Relaxed structures from a DFT study of MoOCl4 adsorbed on bare W(110)

They can include metastable forms and reference structures, such as a clean host or a free molecule. Learned potentials proposed many of the starting structures, and made any amorphous part.

A slab (Cl4MoOW64), relaxed in r2SCAN+rVV10 with the first 32 atoms held:
70
Lattice="10.9511 0 0 -3.6504 10.3248 0 0 0 28" pbc="T T F"
W 0.913 1.291 5
W 3.65 1.291 5
W 6.388 1.291 5
W 9.126 1.291 5
W 0 3.872 5
W 2.738 3.872 5
W 5.476 3.872 5
W 8.213 3.872 5
W -0.913 6.453 5
W 1.825 6.453 5
W 4.563 6.453 5
W 7.301 6.453 5
W -1.825 9.034 5
W 0.913 9.034 5
W 3.65 9.034 5
W 6.388 9.034 5
W 0 0 7.235
W 2.738 0 7.235
W 5.476 0 7.235
W 8.213 0 7.235
W -0.913 2.581 7.235
W 1.825 2.581 7.235
W 4.563 2.581 7.235
W 7.301 2.581 7.235
W -1.825 5.162 7.235
W 0.913 5.162 7.235
W 3.65 5.162 7.235
W 6.388 5.162 7.235
W -2.738 7.744 7.235
W 0 7.744 7.235
W 2.738 7.744 7.235
W 5.476 7.744 7.235
W 2.717 3.858 9.439
W 0.927 1.292 9.467
W 3.665 1.283 9.48
W 6.396 1.302 9.453
W 9.131 1.292 9.484
W -0.007 3.877 9.476
W 5.48 3.866 9.466
W 8.204 3.881 9.475
W -0.922 6.442 9.471
W 1.818 6.45 9.508
W 4.566 6.454 9.484
W 7.289 6.464 9.488
W -1.827 9.037 9.484
W 0.919 9.033 9.485
W 3.654 9.037 9.494
W 6.387 9.05 9.476
W 4.574 2.541 11.633
W -0.905 2.627 11.62
W 1.82 2.574 11.598
W 7.31 2.573 11.616
W 3.688 5.045 11.594
W -1.786 5.177 11.63
W -2.71 7.717 11.627
W 2.669 0.032 11.654
W 8.164 0.049 11.652
W 0.937 5.195 11.719
W -0.072 7.785 11.654
W -3.632 10.323 11.657
W 1.837 10.317 11.664
W 6.434 5.147 11.768
W 2.715 7.731 11.755
W 5.412 7.683 11.763
O 2.478 6.017 12.978
Mo 4.503 6.181 13.643
Cl 1.288 8.737 13.572
Cl 5.881 9.564 13.552
Cl 6.506 5.103 14.301
Cl 3.843 7.259 15.6

A slab (Cl4MoOW64), relaxed in r2SCAN+rVV10 with the first 32 atoms held:
70
Lattice="10.9511 0 0 -3.6504 10.3248 0 0 0 28" pbc="T T F"
W 0.913 1.291 5
W 3.65 1.291 5
W 6.388 1.291 5
W 9.126 1.291 5
W 0 3.872 5
W 2.738 3.872 5
W 5.476 3.872 5
W 8.213 3.872 5
W -0.913 6.453 5
W 1.825 6.453 5
W 4.563 6.453 5
W 7.301 6.453 5
W -1.825 9.034 5
W 0.913 9.034 5
W 3.65 9.034 5
W 6.388 9.034 5
W 0 0 7.235
W 2.738 0 7.235
W 5.476 0 7.235
W 8.213 0 7.235
W -0.913 2.581 7.235
W 1.825 2.581 7.235
W 4.563 2.581 7.235
W 7.301 2.581 7.235
W -1.825 5.162 7.235
W 0.913 5.162 7.235
W 3.65 5.162 7.235
W 6.388 5.162 7.235
W -2.738 7.744 7.235
W 0 7.744 7.235
W 2.738 7.744 7.235
W 5.476 7.744 7.235
W 0.901 1.3 9.475
W 3.643 1.285 9.461
W 6.361 1.269 9.456
W 9.116 1.282 9.478
W -0.007 3.897 9.471
W 2.743 3.871 9.48
W 5.485 3.868 9.503
W 8.226 3.869 9.484
W 4.579 6.446 9.483
W 7.326 6.437 9.495
W -0.912 6.471 9.464
W 1.833 6.456 9.467
W -1.832 9.041 9.468
W 0.906 9.035 9.484
W 3.653 9.024 9.473
W 6.389 9.03 9.477
W 2.736 0.03 11.63
W 5.453 0.03 11.628
W 1.826 2.584 11.618
W 0.933 5.165 11.609
W 2.752 7.74 11.623
W 5.476 7.736 11.626
W 0.009 7.766 11.598
W 8.197 7.769 11.629
W -3.632 10.313 11.636
W 4.55 2.579 11.676
W 7.298 2.555 11.651
W 6.431 5.118 11.746
W 3.599 5.212 11.653
W 4.596 10.282 11.653
W -0.86 2.564 11.755
W -1.829 5.202 11.771
Cl 4.739 4.301 13.576
O 9.931 2.505 13.712
Cl 7.335 1.002 13.753
Mo 8.383 3.466 13.868
Cl -1.312 5.483 14.155
Cl 7.094 3.798 15.75

A slab (Cl4MoOW64), relaxed in r2SCAN+rVV10 with the first 32 atoms held:
70
Lattice="10.9511 0 0 -3.6504 10.3248 0 0 0 28" pbc="T T F"
W 0.913 1.291 5
W 3.65 1.291 5
W 6.388 1.291 5
W 9.126 1.291 5
W 0 3.872 5
W 2.738 3.872 5
W 5.476 3.872 5
W 8.213 3.872 5
W -0.913 6.453 5
W 1.825 6.453 5
W 4.563 6.453 5
W 7.301 6.453 5
W -1.825 9.034 5
W 0.913 9.034 5
W 3.65 9.034 5
W 6.388 9.034 5
W 0 0 7.235
W 2.738 0 7.235
W 5.476 0 7.235
W 8.213 0 7.235
W -0.913 2.581 7.235
W 1.825 2.581 7.235
W 4.563 2.581 7.235
W 7.301 2.581 7.235
W -1.825 5.162 7.235
W 0.913 5.162 7.235
W 3.65 5.162 7.235
W 6.388 5.162 7.235
W -2.738 7.744 7.235
W 0 7.744 7.235
W 2.738 7.744 7.235
W 5.476 7.744 7.235
W 0.902 1.289 9.482
W 3.641 1.279 9.46
W 6.382 1.305 9.499
W 9.127 1.29 9.47
W 2.715 3.842 9.465
W 0.003 3.854 9.472
W 5.466 3.878 9.492
W 8.198 3.873 9.499
W -0.9 6.441 9.476
W 1.825 6.453 9.483
W 4.583 6.485 9.464
W 7.309 6.466 9.46
W -1.823 9.033 9.48
W 0.928 9.027 9.476
W 3.668 9.037 9.472
W 6.386 9.044 9.482
W -0.909 2.595 11.636
W -1.8 5.165 11.618
W 3.629 5.178 11.617
W -2.717 7.73 11.596
W -3.648 10.324 11.628
W -0.893 10.31 11.596
W 1.831 10.3 11.618
W 4.551 10.317 11.636
W 4.559 2.524 11.718
W 7.364 2.536 11.694
W 1.818 2.619 11.687
W 0.912 5.16 11.706
W 6.441 5.185 11.717
W 2.74 7.745 11.706
W 5.438 7.739 11.687
W -0.056 7.783 11.66
O 6.094 3.434 13.014
Cl 1.175 6.913 13.566
Mo 4.514 4.553 13.751
Cl 3.243 2.425 13.919
Cl 6.097 6.46 13.918
Cl 3.305 5.408 15.518

A slab (Cl4MoOW64), relaxed in r2SCAN+rVV10 with the first 32 atoms held:
70
Lattice="10.9511 0 0 -3.6504 10.3248 0 0 0 28" pbc="T T F"
W 0.913 1.291 5
W 3.65 1.291 5
W 6.388 1.291 5
W 9.126 1.291 5
W 0 3.872 5
W 2.738 3.872 5
W 5.476 3.872 5
W 8.213 3.872 5
W -0.913 6.453 5
W 1.825 6.453 5
W 4.563 6.453 5
W 7.301 6.453 5
W -1.825 9.034 5
W 0.913 9.034 5
W 3.65 9.034 5
W 6.388 9.034 5
W 0 0 7.235
W 2.738 0 7.235
W 5.476 0 7.235
W 8.213 0 7.235
W -0.913 2.581 7.235
W 1.825 2.581 7.235
W 4.563 2.581 7.235
W 7.301 2.581 7.235
W -1.825 5.162 7.235
W 0.913 5.162 7.235
W 3.65 5.162 7.235
W 6.388 5.162 7.235
W -2.738 7.744 7.235
W 0 7.744 7.235
W 2.738 7.744 7.235
W 5.476 7.744 7.235
W 0.932 1.291 9.464
W 3.664 1.282 9.482
W 6.393 1.303 9.456
W 9.132 1.288 9.48
W -0.006 3.869 9.468
W 2.732 3.867 9.453
W 5.453 3.893 9.492
W 8.199 3.877 9.463
W -0.921 6.444 9.453
W 1.842 6.443 9.499
W 4.572 6.447 9.488
W 7.292 6.464 9.478
W -1.82 9.032 9.483
W 0.921 9.029 9.487
W 3.654 9.034 9.502
W 6.39 9.052 9.47
W 2.674 0.021 11.646
W 4.553 2.535 11.614
W 1.807 2.559 11.605
W 7.299 2.573 11.603
W 10.024 2.603 11.617
W 0.888 5.137 11.62
W -1.815 5.165 11.611
W -2.682 7.722 11.61
W 5.491 0.013 11.67
W 8.174 0.048 11.655
W 6.416 5.18 11.729
W -0.012 7.721 11.663
W 2.772 7.713 11.669
W 5.464 7.715 11.737
W -3.619 10.32 11.654
W 3.596 5.113 11.804
Cl 1.356 8.699 13.537
Cl 5.908 9.608 13.555
O 3.563 4.915 13.777
Mo 4.755 6.283 13.932
Cl 6.715 5.069 14.252
Cl 3.969 7.82 15.421

A slab (Cl4MoOW64), relaxed in r2SCAN+rVV10 with the first 32 atoms held:
70
Lattice="10.9511 0 0 -3.6504 10.3248 0 0 0 28" pbc="T T F"
W 0.913 1.291 5
W 3.65 1.291 5
W 6.388 1.291 5
W 9.126 1.291 5
W 0 3.872 5
W 2.738 3.872 5
W 5.476 3.872 5
W 8.213 3.872 5
W -0.913 6.453 5
W 1.825 6.453 5
W 4.563 6.453 5
W 7.301 6.453 5
W -1.825 9.034 5
W 0.913 9.034 5
W 3.65 9.034 5
W 6.388 9.034 5
W 0 0 7.235
W 2.738 0 7.235
W 5.476 0 7.235
W 8.213 0 7.235
W -0.913 2.581 7.235
W 1.825 2.581 7.235
W 4.563 2.581 7.235
W 7.301 2.581 7.235
W -1.825 5.162 7.235
W 0.913 5.162 7.235
W 3.65 5.162 7.235
W 6.388 5.162 7.235
W -2.738 7.744 7.235
W 0 7.744 7.235
W 2.738 7.744 7.235
W 5.476 7.744 7.235
W 6.399 1.29 9.448
W -0.906 6.443 9.445
W 0.92 1.295 9.494
W 3.661 1.317 9.465
W 9.134 1.284 9.483
W 0.006 3.87 9.483
W 2.742 3.886 9.462
W 5.477 3.871 9.489
W 8.219 3.863 9.482
W 7.276 6.425 9.454
W 1.815 6.465 9.491
W 4.552 6.462 9.47
W -1.819 9.039 9.478
W 0.91 9.045 9.493
W 3.65 9.028 9.486
W 6.391 9.019 9.493
W 8.148 0.057 11.607
W 4.527 2.587 11.607
W 0.899 5.189 11.631
W 3.647 5.178 11.633
W 6.319 5.183 11.63
W -2.708 7.656 11.577
W 2.811 7.72 11.649
W 2.753 0.043 11.666
W 5.488 0.019 11.668
W 1.846 2.595 11.695
W 7.32 2.552 11.668
W 10.03 2.556 11.663
W -1.77 5.131 11.65
W -0.019 7.736 11.75
W 5.509 7.776 11.732
W -3.636 10.287 11.761
O 6.985 8.579 13.008
Cl 7.634 4.289 13.54
Mo -1.889 8.949 13.532
Cl 0.276 1.889 13.677
Cl 0.604 9.291 13.71
Cl -2.195 8.976 15.838

A slab (Cl4MoOW64), relaxed in r2SCAN+rVV10 with the first 32 atoms held:
70
Lattice="10.9511 0 0 -3.6504 10.3248 0 0 0 28" pbc="T T F"
W 0.913 1.291 5
W 3.65 1.291 5
W 6.388 1.291 5
W 9.126 1.291 5
W 0 3.872 5
W 2.738 3.872 5
W 5.476 3.872 5
W 8.213 3.872 5
W -0.913 6.453 5
W 1.825 6.453 5
W 4.563 6.453 5
W 7.301 6.453 5
W -1.825 9.034 5
W 0.913 9.034 5
W 3.65 9.034 5
W 6.388 9.034 5
W 0 0 7.235
W 2.738 0 7.235
W 5.476 0 7.235
W 8.213 0 7.235
W -0.913 2.581 7.235
W 1.825 2.581 7.235
W 4.563 2.581 7.235
W 7.301 2.581 7.235
W -1.825 5.162 7.235
W 0.913 5.162 7.235
W 3.65 5.162 7.235
W 6.388 5.162 7.235
W -2.738 7.744 7.235
W 0 7.744 7.235
W 2.738 7.744 7.235
W 5.476 7.744 7.235
W 0.922 1.297 9.496
W 3.67 1.289 9.475
W 6.401 1.281 9.48
W 9.133 1.301 9.466
W -0.005 3.879 9.471
W 2.732 3.872 9.481
W 5.482 3.872 9.476
W 8.209 3.878 9.481
W -0.921 6.445 9.476
W 1.82 6.434 9.485
W 4.552 6.44 9.486
W 7.298 6.447 9.476
W -1.828 9.039 9.483
W 3.659 9.046 9.47
W 0.904 9.05 9.467
W 6.403 9.063 9.459
W 4.574 2.541 11.607
W -0.903 2.6 11.628
W 1.818 2.587 11.61
W 7.309 2.575 11.611
W -1.803 5.195 11.643
W 5.488 7.729 11.63
W -0.056 7.757 11.602
W 2.639 7.75 11.645
W 10.875 0.042 11.65
W 3.711 5.114 11.705
W 6.431 5.13 11.712
W 0.937 5.191 11.714
W -2.724 7.733 11.678
W -0.893 10.312 11.69
W 1.775 10.302 11.695
W 4.569 10.296 11.694
O 2.441 6.114 12.995
Cl -2.46 9.462 13.567
Mo 4.244 7.158 13.668
Cl 3.165 9.592 13.757
Cl 5.045 4.864 13.941
Cl 5.585 7.996 15.356

A slab (Cl4MoOW64), relaxed in r2SCAN+rVV10 with the first 32 atoms held:
70
Lattice="10.9511 0 0 -3.6504 10.3248 0 0 0 28" pbc="T T F"
W 0.91 1.29 5
W 3.65 1.29 5
W 6.39 1.29 5
W 9.13 1.29 5
W 0 3.87 5
W 2.74 3.87 5
W 5.48 3.87 5
W 8.21 3.87 5
W -0.91 6.45 5
W 1.82 6.45 5
W 4.56 6.45 5
W 7.3 6.45 5
W -1.82 9.03 5
W 0.91 9.03 5
W 3.65 9.03 5
W 6.39 9.03 5
W 0 0 7.24
W 2.74 0 7.24
W 5.48 0 7.24
W 8.21 0 7.24
W -0.91 2.58 7.24
W 1.82 2.58 7.24
W 4.56 2.58 7.24
W 7.3 2.58 7.24
W -1.82 5.16 7.24
W 0.91 5.16 7.24
W 3.65 5.16 7.24
W 6.39 5.16 7.24
W 0 7.74 7.24
W 2.74 7.74 7.24
W 5.48 7.74 7.24
W 8.211 7.74 7.24
W 0.916 1.281 9.479
W 3.644 1.299 9.497
W 6.376 1.297 9.479
W 9.122 1.293 9.482
W -0.013 3.849 9.46
W 2.719 3.869 9.491
W 5.455 3.87 9.463
W 8.196 3.877 9.478
W -0.91 6.444 9.487
W 4.566 6.449 9.483
W 1.82 6.461 9.485
W 7.304 6.452 9.492
W -1.815 9.038 9.475
W 0.927 9.037 9.512
W 3.659 9.049 9.468
W 6.401 9.03 9.481
W 8.215 0.024 11.616
W 2.657 0.056 11.631
W 4.571 2.592 11.629
W 7.277 2.565 11.635
W 9.998 2.578 11.601
W 5.443 7.798 11.636
W 7.296 10.311 11.65
W 1.83 2.594 11.729
W -1.806 5.117 11.66
W 0.86 5.136 11.669
W 6.394 5.147 11.653
W 3.703 5.196 11.657
W -2.714 7.777 11.675
W 0.002 7.767 11.731
W 2.785 7.773 11.66
W 1.791 10.321 11.73
O 1.465 8.681 13.017
Cl 7.826 6.064 13.551
Mo 1.463 6.558 13.645
Cl 3.911 6.625 13.854
Cl 1.379 3.946 13.953
Cl -0.198 6.947 15.205

A slab (Cl4MoOW64), relaxed in rev-vdW-DF2 with the first 32 atoms held:
70
Lattice="10.9873 0 0 -3.6624 10.3589 0 0 0 28.0924" pbc="T T F"
W 0.916 1.295 5.016
W 3.662 1.295 5.016
W 6.409 1.295 5.016
W 9.156 1.295 5.016
W 0 3.885 5.016
W 2.747 3.885 5.016
W 5.494 3.885 5.016
W 8.24 3.885 5.016
W -0.916 6.474 5.016
W 1.831 6.474 5.016
W 4.578 6.474 5.016
W 7.325 6.474 5.016
W -1.831 9.064 5.016
W 0.916 9.064 5.016
W 3.662 9.064 5.016
W 6.409 9.064 5.016
W 0 0 7.259
W 2.747 0 7.259
W 5.494 0 7.259
W 8.24 0 7.259
W -0.916 2.59 7.259
W 1.831 2.59 7.259
W 4.578 2.59 7.259
W 7.325 2.59 7.259
W -1.831 5.179 7.259
W 0.916 5.179 7.259
W 3.662 5.179 7.259
W 6.409 5.179 7.259
W -2.747 7.77 7.259
W 0 7.77 7.259
W 2.747 7.77 7.259
W 5.494 7.77 7.259
W 0.921 1.289 9.493
W 3.663 1.29 9.497
W 6.427 1.305 9.477
W 9.173 1.288 9.511
W 0.005 3.873 9.512
W 2.751 3.88 9.523
W 5.486 3.894 9.518
W 8.244 3.9 9.499
W -0.919 6.474 9.495
W 1.815 6.461 9.488
W 4.577 6.475 9.496
W 7.328 6.479 9.496
W 0.919 9.034 9.495
W -1.822 9.057 9.528
W 3.667 9.081 9.502
W 6.404 9.07 9.53
W 7.401 2.546 11.621
W 0.839 5.212 11.649
W 10.975 0.011 11.699
W 2.761 0.062 11.655
W 5.47 0.058 11.662
W 1.868 2.567 11.706
W 4.62 2.598 11.724
W 10.074 2.565 11.658
W 3.637 5.182 11.735
W 6.41 5.152 11.725
W 9.135 5.168 11.659
W -2.689 7.704 11.682
W 2.787 7.736 11.685
W 5.489 7.747 11.677
W 8.193 0.002 11.812
W 0.017 7.778 11.798
O 5.047 4.224 12.929
Cl 2.035 4.298 13.619
Cl 7.058 8.593 13.62
Mo 2.225 9.08 13.671
Cl 0.17 8.009 14.32
Cl 4.225 10.243 14.337

A slab (Cl4MoOW64), relaxed in vdW-DF2 with the first 32 atoms held:
70
Lattice="11.2424 0 0 -3.7475 10.5994 0 0 0 28.7448" pbc="T T F"
W 0.937 1.325 5.133
W 3.747 1.325 5.133
W 6.558 1.325 5.133
W 9.369 1.325 5.133
W 0 3.975 5.133
W 2.811 3.975 5.133
W 5.622 3.975 5.133
W 8.431 3.975 5.133
W -0.937 6.625 5.133
W 1.873 6.625 5.133
W 4.684 6.625 5.133
W 7.495 6.625 5.133
W -1.874 9.274 5.133
W 0.937 9.274 5.133
W 3.747 9.274 5.133
W 6.558 9.274 5.133
W 0 0 7.428
W 2.811 0 7.428
W 5.622 0 7.428
W 8.431 0 7.428
W -0.937 2.65 7.428
W 1.873 2.65 7.428
W 4.684 2.65 7.428
W 7.495 2.65 7.428
W -1.874 5.299 7.428
W 0.937 5.299 7.428
W 3.747 5.299 7.428
W 6.558 5.299 7.428
W -2.811 7.95 7.428
W 0 7.95 7.428
W 2.811 7.95 7.428
W 5.622 7.95 7.428
W 0.941 1.318 9.719
W 3.751 1.321 9.72
W 6.575 1.335 9.7
W 9.387 1.318 9.731
W 0.006 3.967 9.737
W 2.814 3.971 9.749
W 5.614 3.983 9.742
W 8.435 3.991 9.72
W -0.941 6.625 9.719
W 1.853 6.613 9.712
W 4.681 6.628 9.73
W 7.502 6.628 9.719
W 0.943 9.243 9.725
W 3.75 9.297 9.728
W -1.863 9.264 9.752
W 6.553 9.281 9.756
W 2.823 0.072 11.916
W 7.581 2.601 11.891
W 10.307 2.62 11.923
W 0.856 5.335 11.929
W 9.338 5.288 11.931
W 5.618 7.924 11.935
W 11.22 0.016 11.969
W 5.588 0.063 11.955
W 1.917 2.617 11.977
W 4.727 2.657 12.002
W 3.706 5.318 11.998
W 6.564 5.271 12
W -2.745 7.88 11.963
W 2.86 7.92 11.971
W 8.39 0.004 12.082
W 0.013 7.953 12.07
O 5.145 4.341 13.204
Cl 2.007 4.372 14.014
Cl 7.327 8.799 14.023
Mo 2.284 9.289 14.005
Cl 0.181 8.21 14.703
Cl 4.339 10.435 14.723
